Relaxed structures from a DFT study of these cases:
- a Ga vacancy with added H near the interface of amorphous Al2O3 on amorphous InGa3Zn2O8
- a Ga vacancy near the interface of amorphous Al2O3 on amorphous InGa3Zn2O8

They can include metastable forms and reference structures, such as a clean host or a free molecule. Learned potentials proposed many of the starting structures, and made any amorphous part.

A periodic cell (Al52Ga29HIn10O158Zn20, charge -2), relaxed in r2SCAN:
270
Lattice="11 0 0 0 11 0 0 0 25.3497" pbc="T T T"
Ga 8.364 3.9 0.235
O 7.873 9.358 0.229
O 0.289 9.891 0.282
In 2.504 3.881 0.449
Zn 7.59 0.326 0.714
Zn 3.608 0.641 0.682
O 5.607 7.174 0.742
Ga 9.589 9.062 0.942
Ga 5.53 5.215 0.983
Ga 3.426 7.328 1.025
O 3.674 5.455 1.148
O 5.775 3.164 1.212
O 8.948 5.456 1.155
O 1.503 7.709 1.197
In 10.984 6.166 1.261
O 8.974 2.804 1.605
O 2.996 2.258 1.674
Zn 10.916 2.844 1.71
O 3.302 10.052 1.711
O 0.351 0.963 1.767
Zn 1.444 9.687 1.913
O 8.991 10.531 2.134
O 6.272 0.309 2.15
O 0.8 4.436 2.314
O 9.87 7.767 2.338
Ga 6.021 2.048 2.62
O 5.993 5.475 2.813
Zn 8.299 6.353 2.791
O 3.918 7.783 2.801
O 7.256 7.957 3.1
Ga 10.292 0.337 3.183
Zn 8.692 3.582 3.319
Ga 5.614 7.255 3.356
Ga 2.828 1.977 3.461
Ga 3.846 9.793 3.452
In 7.295 9.98 3.465
O 0.384 9.791 3.606
O 7.284 2.345 3.93
O 4.653 2.473 3.884
O 0.984 6.693 3.864
Zn 4.805 4.522 3.966
Ga 10.724 8.023 3.979
O 2.848 0.29 4.088
Ga 1.296 4.777 4.077
O 9.985 1.833 4.265
O 8.703 5.173 4.306
Zn 2.821 7.1 4.439
O 5.434 9.721 4.369
O 1.747 2.908 4.561
O 3.115 5.165 4.666
O 8.689 10.621 4.923
O 3 8.9 5.068
Ga 8.29 1.448 5.246
O 5.145 7.173 5.174
Zn 1.627 10.312 5.151
Ga 5.473 2.359 5.611
O 5.924 4.168 5.629
O 10.001 7.906 5.629
Zn 10.705 2.858 5.845
O 0.522 4.655 5.807
Ga 4.714 8.849 6.011
O 6.662 1.078 6.175
In 7.83 4.96 6.243
O 8.763 2.797 6.506
Zn 4.844 5.808 6.456
In 2.405 3.834 6.588
O 4.008 2.393 6.743
Zn 10.801 6.275 6.665
In 9.087 9.459 6.702
O 0.542 10.232 6.671
O 4.595 10.468 6.993
O 7.039 9.056 7.14
O 0.911 2.353 7.386
O 1.437 7.021 7.394
O 9.272 5.59 7.519
O 6.401 5.947 7.608
Ga 6.378 10.741 7.569
O 3.635 5.059 7.73
Zn 1.508 0.506 7.788
O 4.261 8.061 7.784
Ga 0.909 8.681 7.752
O 8.67 0.122 8.107
Ga 4.424 1.929 8.472
In 8.001 2.207 8.474
O 10.168 8.798 8.461
Ga 3.898 9.799 8.648
O 6.113 1.227 8.742
Zn 3.051 6.67 8.822
In 6.194 7.736 8.845
O 2.056 9.554 8.845
O 3.155 0.724 8.929
Ga 5.49 4.829 9.05
Ga 0.303 2.64 9.165
O 7.144 3.981 9.19
Zn 8.816 5.116 9.332
O 9.6 3.128 9.535
O 5.605 9.785 9.519
O 0.19 0.768 9.638
O 4.471 3.286 9.707
O 1.56 3.849 9.658
Ga 9.527 10.863 9.791
O 4.923 6.329 9.898
O 7.934 7.287 9.913
Ga 9.688 7.829 9.944
O 10.223 6.146 10.342
Zn 1.857 10.921 10.377
O 1.987 7.053 10.486
Zn 6.251 0.301 10.648
O 8.182 0.944 10.594
Ga 2.968 3.231 10.764
O 9.887 9.439 11.003
In 0.957 5.346 11.177
O 3.054 9.763 11.348
O 2.273 1.644 11.441
In 9.02 2.605 11.667
Zn 7.842 6.476 11.724
Ga 2.43 8.143 11.889
O 5.153 1.175 12.013
O 10.957 3.415 11.977
O 2.856 4.531 11.997
O 8.298 4.665 12.089
H 5.235 7.413 12.165
O 6.204 7.513 12.189
Zn 3.55 0.24 12.499
Ga 0.95 1.653 12.779
O 10.148 1.116 12.946
Ga 10.009 9.117 12.874
Zn 4.242 5.283 13.015
O 3.641 7.335 13.032
O 8.612 7.898 13.044
O 0.762 8.337 13.023
Ga 5.898 2.272 13.259
O 0.477 5.658 13.278
O 7.742 2.391 13.413
O 5.819 4.117 13.416
O 1.842 0.135 13.489
Ga 6.898 8.478 13.595
Al 10.982 4.052 13.661
Al 7.776 4.23 13.715
O 6.66 10.251 13.7
O 1.176 2.855 14.131
Al 0.711 7.048 14.263
O 9.814 10.002 14.51
O 9.492 3.987 14.596
Ga 9.595 0.884 14.723
O 7.532 5.702 14.743
Al 3.75 7.558 14.837
O 5.469 1.585 14.999
O 4.235 5.774 15.048
O 5.839 7.708 15.036
O 3.381 9.383 15.038
Al 1.997 10.534 15.102
Al 6.473 0.088 15.194
O 2.103 6.811 15.254
O 10.396 7.294 15.391
O 3.193 3.48 15.638
Al 5.914 5.846 15.571
Al 8.804 6.549 15.713
O 8.077 0.523 15.849
Al 1.543 2.588 15.866
Al 2.611 5.159 15.852
O 2.335 0.984 16.045
O 10.58 1.895 16.036
Al 10.048 8.986 16.017
Al 4.744 2.832 16.12
O 8.322 8.275 16.08
O 0.763 9.685 16.08
O 0.816 4.324 16.192
Al 9.898 3.622 16.396
O 5.886 4.183 16.407
O 5.797 9.952 16.386
Al 6.63 8.323 16.663
Al 4.136 9.492 16.651
O 9.034 5.236 16.916
O 8.169 2.929 17
O 4.118 7.776 16.964
O 6.729 6.449 17.139
Al 7.376 4.469 17.337
Al 8.066 1.27 17.471
O 4.436 2.006 17.632
O 2.706 5.4 17.61
O 3.029 10.266 17.678
O 1.644 2.566 17.834
Al 1.286 9.68 17.787
Al 2.805 1.097 17.906
Al 2.986 7.06 18.127
O 10.265 9.142 18.088
O 10.381 3.511 18.245
Al 1.239 4.409 18.18
O 6.64 0.658 18.316
O 1.51 8.018 18.258
O 6.904 8.629 18.4
O 9.443 0.83 18.494
Al 0.019 1.842 18.518
O 0.985 0.227 18.609
O 0.19 5.799 18.575
Al 9.544 5.111 18.942
Al 7.32 6.914 18.874
Al 10.84 7.49 18.945
O 7.578 4.851 19.06
O 9.064 6.933 19.077
Al 5.254 1.623 19.185
Al 9.545 10.264 19.343
Al 6.478 10.131 19.367
O 3.531 1.003 19.66
O 4.848 9.408 19.706
O 3.566 6.871 19.773
O 1.939 4.301 20.018
O 6.067 2.983 20.112
O 6.065 6.519 20.078
O 8.047 10.058 20.23
O 0.539 1.916 20.263
Al 1.055 0.181 20.486
Al 6.25 4.774 20.5
O 5.849 0.537 20.617
O 2.207 9.789 20.597
O 9.853 4.759 20.67
O 0.27 7.551 20.672
Al 4.998 7.878 20.671
Al 3.874 10.54 20.669
Al 3.013 5.526 20.758
O 10.519 10.337 20.785
Al 1.385 3.089 21.198
O 4.446 4.647 21.361
Al 6.657 1.905 21.467
Al 0.124 5.87 21.51
Al 1.825 8.179 21.531
O 6.327 8.589 21.697
O 1.884 6.272 21.897
O 3.672 8.217 21.914
Al 7.697 9.574 21.905
O 8.339 2.366 21.984
O 7.274 4.911 22.029
O 2.759 2.487 22.232
Al 8.973 4.256 22.154
O 1.096 0.41 22.289
O 0.476 3.993 22.385
O 4.014 10.971 22.476
Al 10.716 10.182 22.603
Al 4.2 3.444 22.651
O 9.188 9.06 22.731
O 5.704 2.517 22.835
O 9.868 6.062 22.762
O 7.199 0.087 22.88
Al 2.57 0.862 23.042
O 0.909 8.835 23.045
O 5.072 6.381 23.447
Al 8.514 1.349 23.459
Al 6.649 5.767 23.461
Al 4.287 7.906 23.506
Al 5.466 10.796 23.528
Al 9.316 7.481 23.566
O 10.023 0.477 23.884
O 9.321 3.804 23.95
Al 0.091 3.968 24.07
O 7.651 7.107 24.066
O 5.438 9.148 24.191
O 4.084 3.498 24.419
O 2.161 0.57 24.699
O 2.954 8.002 24.653
Al 5.747 2.611 24.765
O 6.683 4.571 24.839
Al 1.132 8.382 24.791
O 5.161 0.881 24.881
O 7.582 1.921 24.864
O 0.972 5.165 24.999
O 10.342 7.699 24.999
O 0.548 2.594 25.09
Al 6.645 8.193 25.094
Al 0.45 0.747 25.242

A periodic cell (Al52Ga29HIn10O158Zn20, charge -1, net moment 1 μB), relaxed in r2SCAN:
270
Lattice="11 0 0 0 11 0 0 0 25.3497" pbc="T T T"
Ga 8.365 3.901 0.224
O 7.856 9.365 0.226
O 0.271 9.899 0.272
In 2.505 3.9 0.422
Zn 7.547 0.324 0.722
Zn 3.587 0.694 0.685
O 5.643 7.18 0.792
Ga 9.569 9.083 0.935
Ga 5.537 5.231 0.972
Ga 3.386 7.325 1.024
O 5.756 3.189 1.213
O 3.673 5.464 1.156
O 8.913 5.464 1.174
O 1.479 7.72 1.205
In 10.947 6.181 1.253
O 8.971 2.828 1.614
O 0.325 0.981 1.749
O 2.961 2.302 1.69
Zn 10.92 2.869 1.693
O 3.253 10.12 1.726
Zn 1.405 9.717 1.906
O 8.954 10.549 2.132
O 6.252 0.357 2.182
O 0.75 4.475 2.341
O 9.837 7.787 2.336
Ga 6.009 2.098 2.632
O 5.982 5.501 2.823
Zn 8.273 6.4 2.801
O 3.887 7.826 2.777
Ga 10.25 0.379 3.156
O 7.233 7.998 3.159
Zn 8.681 3.674 3.29
Ga 5.583 7.292 3.309
Ga 2.79 2.032 3.476
Ga 3.79 9.882 3.453
In 7.25 10.02 3.488
O 0.333 9.827 3.597
O 4.623 2.534 3.891
O 7.259 2.454 3.941
Zn 4.754 4.571 3.93
O 0.939 6.735 3.898
Ga 10.675 8.066 3.976
O 2.781 0.357 4.126
Ga 1.245 4.831 4.095
O 9.981 1.872 4.259
O 8.708 5.234 4.335
Zn 2.79 7.149 4.371
O 5.366 9.811 4.382
O 1.715 2.968 4.589
O 3.086 5.213 4.685
O 8.643 10.7 4.916
O 2.903 8.953 5.032
O 5.069 7.264 5.144
Zn 1.531 10.359 5.149
Ga 8.285 1.536 5.221
Ga 5.467 2.466 5.6
O 5.91 4.274 5.634
O 9.949 7.967 5.631
Zn 10.723 2.887 5.825
O 0.498 4.714 5.846
Ga 4.577 8.922 5.969
O 6.643 1.17 6.151
In 7.829 5.005 6.268
Zn 4.808 5.871 6.384
O 8.764 2.877 6.498
In 2.406 3.897 6.584
Zn 10.732 6.343 6.621
In 9.098 9.58 6.691
O 0.424 10.265 6.668
O 4.029 2.497 6.767
O 4.501 10.527 6.971
O 7.034 9.201 7.135
O 0.927 2.416 7.395
O 1.344 7.079 7.444
Ga 6.271 10.844 7.467
O 9.21 5.743 7.581
O 6.343 6.088 7.596
O 3.642 5.155 7.735
Zn 1.441 0.547 7.788
O 4.139 8.145 7.778
Ga 0.807 8.739 7.798
O 8.812 0.245 8.081
Ga 4.428 2.015 8.497
In 8.022 2.237 8.467
O 10.063 8.804 8.504
O 6.116 1.267 8.722
Zn 2.894 6.757 8.743
In 6.101 7.898 8.675
Ga 3.812 9.908 8.672
O 1.957 9.715 8.789
O 3.145 0.825 8.92
Ga 5.452 4.903 8.936
O 7.131 4.059 9.023
Ga 0.35 2.761 9.166
Zn 8.844 5.064 9.334
O 9.625 3.201 9.535
O 5.503 9.849 9.517
O 0.225 0.912 9.689
O 4.499 3.393 9.697
O 1.565 4.01 9.67
Ga 9.587 10.942 9.772
O 4.894 6.403 9.877
O 7.68 7.881 10.06
Ga 9.547 7.974 10.053
Zn 1.895 0.151 10.4
O 1.833 7.223 10.463
Zn 6.287 0.324 10.611
O 8.218 0.992 10.566
O 9.895 6.261 10.586
Ga 3.018 3.458 10.807
H 7.165 7.645 10.916
O 9.958 9.557 11.02
In 0.925 5.478 11.222
O 3.033 9.889 11.25
O 2.437 1.827 11.493
In 9.221 2.512 11.682
O 3.075 4.946 11.818
Zn 4.562 6.302 11.8
Ga 2.284 8.349 11.891
O 0.084 3.53 11.978
O 5.319 1.203 12.054
O 8.358 4.383 12.163
Zn 8.372 6.248 12.19
O 6.423 7.032 12.164
Zn 3.711 0.255 12.486
Ga 1.129 1.643 12.832
O 10.347 1.089 12.871
O 3.613 7.591 12.913
Ga 10.031 9.25 12.888
O 8.681 7.966 12.992
O 0.742 8.41 13.088
O 0.434 5.741 13.309
Ga 6.102 2.124 13.418
O 2.017 0.12 13.477
Ga 6.835 8.297 13.508
O 7.999 2.119 13.581
Al 0.116 4.08 13.698
O 6.613 10.088 13.675
O 6.143 3.947 13.754
Al 8.002 4.019 13.863
O 1.31 2.883 14.132
Al 0.684 7.103 14.367
O 9.768 10.097 14.483
Ga 9.489 0.995 14.649
O 9.639 3.883 14.614
O 7.699 5.628 14.708
Al 3.805 7.458 14.703
O 4.187 5.689 14.897
O 5.82 7.526 14.923
Al 5.884 5.352 14.974
O 5.516 1.433 15.06
O 3.368 9.272 15.073
Al 2.027 10.471 15.1
Al 6.509 10.896 15.217
O 2.132 6.801 15.252
O 10.325 7.313 15.458
O 3.243 3.401 15.701
Al 2.713 5.117 15.801
O 8.072 0.435 15.885
Al 1.593 2.542 15.887
Al 8.689 6.574 15.915
O 2.345 0.92 16.049
O 10.598 1.859 15.993
O 8.23 8.34 16.042
Al 9.949 9.033 15.976
O 0.725 9.66 16.037
Al 4.785 2.735 16.152
O 0.858 4.275 16.205
Al 9.964 3.575 16.427
O 5.886 4.142 16.392
O 5.779 9.822 16.388
Al 6.493 8.128 16.646
Al 4.125 9.398 16.665
O 8.175 2.91 16.955
O 9.144 5.167 16.953
O 7.016 6.39 17.127
O 4.306 7.713 17.066
Al 7.386 4.494 17.301
Al 8.066 1.247 17.463
O 2.751 5.363 17.582
O 4.446 1.923 17.654
Al 1.254 9.624 17.747
O 3.012 10.189 17.676
O 1.664 2.501 17.843
Al 2.813 1.02 17.912
Al 3.055 7.013 18.107
O 10.284 9.102 18.098
Al 1.308 4.354 18.157
O 1.542 7.957 18.214
O 6.65 0.617 18.33
O 10.412 3.445 18.267
O 6.903 8.555 18.389
O 9.447 0.799 18.497
Al 0.038 1.784 18.535
O 0.99 0.167 18.613
O 0.247 5.724 18.644
Al 9.565 5.023 18.945
Al 7.382 6.887 18.877
Al 10.878 7.439 18.895
O 7.614 4.771 19.067
O 9.129 6.875 19.096
Al 5.257 1.565 19.2
Al 6.493 10.061 19.312
Al 9.549 10.229 19.34
O 3.521 0.948 19.675
O 4.872 9.364 19.725
O 3.591 6.834 19.771
O 1.988 4.241 20.005
O 6.053 2.936 20.128
O 6.094 6.469 20.052
O 8.044 10.009 20.225
O 0.558 1.864 20.279
Al 1.082 0.127 20.483
Al 6.279 4.728 20.47
O 5.831 0.487 20.636
O 2.239 9.746 20.62
O 9.848 4.689 20.695
Al 3.041 5.483 20.729
O 0.301 7.502 20.654
Al 5.024 7.824 20.66
Al 3.916 10.508 20.687
O 10.538 10.276 20.778
Al 1.418 3.044 21.19
O 4.458 4.631 21.381
Al 6.638 1.856 21.476
Al 0.119 5.785 21.521
Al 1.865 8.173 21.545
O 6.346 8.499 21.727
O 1.878 6.262 21.834
O 3.695 8.16 21.922
Al 7.683 9.537 21.9
O 8.323 2.329 21.991
O 7.263 4.885 22.028
Al 8.922 4.176 22.141
O 2.778 2.442 22.23
O 1.1 0.364 22.293
O 0.553 4.004 22.38
O 4.017 10.929 22.505
Al 4.207 3.413 22.649
Al 10.714 10.159 22.599
O 9.186 9.047 22.73
O 9.902 6.061 22.771
O 7.189 0.056 22.889
O 5.704 2.481 22.851
Al 2.571 0.827 23.043
O 0.904 8.798 23.04
Al 8.498 1.309 23.466
Al 6.649 5.757 23.454
O 5.07 6.363 23.529
Al 4.297 7.894 23.521
Al 9.321 7.47 23.562
Al 5.462 10.785 23.561
O 10.021 0.469 23.877
O 9.325 3.803 23.932
Al 0.094 3.989 24.051
O 7.659 7.088 24.07
O 5.437 9.134 24.209
O 4.083 3.49 24.417
O 2.15 0.58 24.704
O 2.945 8.001 24.658
Al 5.751 2.613 24.769
O 6.689 4.556 24.831
Al 1.116 8.381 24.794
O 5.168 0.877 24.914
O 7.584 1.915 24.87
O 0.964 5.182 25.002
O 10.327 7.702 25.008
O 0.543 2.613 25.078
Al 6.652 8.175 25.093
Al 0.433 0.761 25.224

A periodic cell (Al52Ga29HIn10O158Zn20, charge -1, net moment 1 μB), relaxed in r2SCAN:
270
Lattice="11 0 0 0 11 0 0 0 25.3497" pbc="T T T"
Ga 8.365 3.876 0.228
O 7.872 9.357 0.237
O 0.292 9.9 0.286
In 2.514 3.889 0.425
Zn 7.581 0.318 0.707
Zn 3.619 0.665 0.688
O 5.635 7.178 0.778
Ga 9.592 9.074 0.934
Ga 5.543 5.22 0.959
Ga 3.42 7.323 1.019
O 5.784 3.171 1.207
O 8.945 5.438 1.153
O 3.684 5.455 1.159
O 1.506 7.716 1.207
In 10.974 6.174 1.253
O 8.975 2.791 1.612
O 2.99 2.283 1.674
Zn 10.92 2.858 1.7
O 3.296 10.092 1.731
O 0.363 0.978 1.77
Zn 1.444 9.702 1.909
O 8.986 10.537 2.137
O 6.271 0.313 2.155
O 0.775 4.453 2.328
O 9.858 7.771 2.33
Ga 6.024 2.053 2.605
O 5.997 5.474 2.805
Zn 8.295 6.366 2.771
O 3.914 7.805 2.787
O 7.256 7.963 3.136
Ga 10.289 0.355 3.164
Zn 8.68 3.607 3.295
Ga 5.608 7.257 3.311
Ga 2.803 1.986 3.45
Ga 3.835 9.838 3.46
In 7.282 9.985 3.465
O 0.373 9.805 3.6
O 7.26 2.376 3.943
O 4.637 2.485 3.855
Zn 4.762 4.518 3.886
O 0.97 6.706 3.876
Ga 10.711 8.042 3.959
O 2.825 0.319 4.121
Ga 1.267 4.802 4.078
O 9.988 1.834 4.275
O 8.709 5.187 4.293
Zn 2.811 7.122 4.376
O 5.412 9.778 4.395
O 1.736 2.93 4.563
O 3.111 5.181 4.665
O 8.663 10.635 4.925
O 5.122 7.22 5.146
O 2.959 8.915 5.053
Ga 8.296 1.466 5.229
Zn 1.587 10.325 5.152
Ga 5.494 2.387 5.552
O 5.902 4.204 5.593
O 9.995 7.926 5.61
O 0.515 4.674 5.823
Zn 10.688 2.882 5.854
Ga 4.646 8.87 5.987
O 6.656 1.099 6.156
In 7.803 4.968 6.202
Zn 4.806 5.807 6.348
O 8.748 2.828 6.488
In 2.414 3.808 6.53
Zn 10.757 6.305 6.618
O 4.029 2.399 6.699
In 9.096 9.499 6.686
O 0.499 10.233 6.678
O 4.545 10.462 7.015
O 7.046 9.096 7.17
O 0.925 2.39 7.411
O 1.413 7.026 7.388
O 9.206 5.666 7.48
Ga 6.335 10.762 7.491
O 6.321 5.988 7.574
O 3.638 5.064 7.683
Zn 1.441 0.508 7.807
O 4.195 8.074 7.79
Ga 0.859 8.684 7.771
O 8.757 0.184 8.09
Ga 4.424 1.893 8.412
O 10.103 8.706 8.396
In 8.006 2.215 8.456
O 6.111 1.193 8.715
Zn 2.959 6.681 8.7
Ga 3.846 9.811 8.697
In 6.126 7.773 8.784
O 3.124 0.749 8.921
Ga 5.443 4.809 8.905
O 1.99 9.587 8.859
O 7.113 3.998 9.071
Ga 0.332 2.711 9.182
Zn 8.761 5.128 9.277
O 9.617 3.196 9.49
O 4.475 3.27 9.618
O 5.544 9.758 9.559
O 0.213 0.843 9.687
O 1.599 3.918 9.728
O 4.781 6.266 9.843
Ga 9.516 10.966 9.8
O 7.75 7.241 9.943
Ga 9.477 7.866 9.892
O 10.091 6.21 10.299
Zn 1.893 0.048 10.407
O 2.006 7.028 10.432
Zn 6.256 0.301 10.606
O 8.166 1.054 10.566
Ga 3.035 3.266 10.753
O 9.664 9.474 10.899
H 3.758 5.451 11.03
In 0.807 5.436 11.107
O 3.077 9.811 11.276
O 2.384 1.74 11.529
In 9.108 2.651 11.647
O 3.422 4.817 11.726
Zn 7.651 6.36 11.732
Ga 2.266 8.264 11.791
O 10.978 3.569 11.935
O 5.255 1.141 12.043
O 8.242 4.564 12.098
O 5.899 6.911 12.474
Zn 3.684 0.158 12.557
O 0.54 8.34 12.741
Ga 9.812 9.054 12.746
O 10.252 1.156 12.811
Ga 1.052 1.561 12.857
O 8.372 7.897 12.887
Zn 4.767 5.424 13.058
O 0.8 5.624 13.217
O 2.88 7.507 13.329
Ga 6.06 2.11 13.361
O 1.961 0.064 13.519
O 5.983 3.925 13.534
Ga 6.638 8.297 13.513
O 7.956 2.247 13.582
Al 0.097 4.106 13.645
O 6.444 10.095 13.722
Al 7.84 4.181 13.787
O 1.258 2.866 14.089
Al 1.037 7.129 14.058
O 9.709 10.059 14.304
Ga 9.417 0.995 14.558
O 9.584 4.163 14.561
O 7.526 5.656 14.796
O 4.23 5.796 14.987
O 10.451 7.306 15.003
Al 3.601 7.553 15.009
O 5.479 1.493 15.053
O 5.871 7.682 15.139
O 3.412 9.39 15.172
Al 2.026 10.508 15.177
Al 6.419 10.95 15.241
O 2.011 6.772 15.507
Al 8.964 6.458 15.573
O 3.204 3.454 15.651
Al 5.898 5.869 15.657
Al 10.058 8.952 15.662
O 8.036 0.438 15.834
O 10.508 1.926 15.864
Al 1.534 2.573 15.862
Al 2.587 5.113 15.89
O 2.289 0.976 16.073
Al 4.753 2.806 16.143
O 8.464 8.178 16.079
O 0.679 9.672 16.057
O 0.816 4.281 16.192
Al 9.928 3.626 16.38
O 5.858 4.19 16.462
O 5.822 9.873 16.503
Al 6.772 8.287 16.686
Al 4.156 9.43 16.798
O 8.177 2.932 16.916
O 9.095 5.25 16.907
O 4.075 7.696 16.987
O 6.745 6.431 17.205
Al 7.409 4.487 17.319
Al 8.08 1.261 17.426
O 4.41 1.958 17.636
O 2.731 5.306 17.657
O 2.951 10.225 17.696
Al 1.164 9.635 17.825
Al 2.763 1.056 17.936
O 1.614 2.542 17.854
Al 2.941 6.989 18.14
Al 1.257 4.364 18.227
O 6.663 0.672 18.326
O 10.369 3.486 18.251
O 1.502 7.974 18.277
O 10.35 9.138 18.312
O 7.005 8.617 18.428
O 9.446 0.837 18.488
O 0.981 0.232 18.645
Al 0.011 1.836 18.592
O 0.217 5.763 18.642
Al 7.359 6.894 18.907
Al 9.56 5.071 18.984
Al 10.841 7.477 18.997
O 7.615 4.798 19.065
Al 5.245 1.604 19.181
O 9.092 6.88 19.151
Al 6.508 10.127 19.356
Al 9.556 10.291 19.402
O 3.518 0.981 19.677
O 4.867 9.386 19.666
O 3.579 6.847 19.775
O 6.056 2.957 20.122
O 1.964 4.273 20.051
O 6.085 6.493 20.085
O 0.541 1.912 20.318
O 8.048 10.096 20.269
Al 1.074 0.17 20.522
Al 6.262 4.745 20.491
O 5.825 0.507 20.618
O 2.219 9.773 20.627
O 9.874 4.7 20.714
O 0.287 7.505 20.731
Al 5.011 7.858 20.652
Al 3.901 10.52 20.671
Al 3.04 5.509 20.767
O 10.515 10.376 20.851
Al 1.422 3.068 21.235
O 4.469 4.641 21.38
Al 6.65 1.869 21.466
Al 0.15 5.808 21.563
Al 1.847 8.177 21.558
O 6.334 8.572 21.693
O 1.915 6.268 21.908
O 3.697 8.204 21.911
Al 7.701 9.563 21.921
O 8.332 2.346 21.981
O 7.273 4.896 22.031
O 2.794 2.462 22.25
Al 8.943 4.204 22.154
O 1.12 0.403 22.327
O 0.556 4.016 22.416
O 4.031 10.943 22.492
Al 10.725 10.188 22.637
Al 4.223 3.431 22.655
O 5.716 2.493 22.844
O 9.893 6.034 22.804
O 9.194 9.053 22.753
O 7.202 0.08 22.894
Al 2.6 0.843 23.061
O 0.919 8.831 23.063
Al 8.519 1.345 23.464
Al 6.657 5.765 23.455
O 5.081 6.379 23.499
Al 4.302 7.907 23.507
Al 5.477 10.789 23.544
Al 9.33 7.47 23.57
O 10.028 0.484 23.907
O 9.331 3.763 23.941
Al 0.094 3.985 24.076
O 7.662 7.099 24.069
O 5.45 9.141 24.201
O 4.104 3.502 24.423
O 2.175 0.577 24.72
O 2.964 8.005 24.658
Al 5.76 2.607 24.762
O 6.697 4.565 24.831
Al 1.138 8.385 24.8
O 5.176 0.877 24.898
O 7.588 1.922 24.871
O 0.978 5.179 25.01
O 10.347 7.702 25.01
O 0.562 2.61 25.096
Al 6.656 8.182 25.095
Al 0.46 0.76 25.241
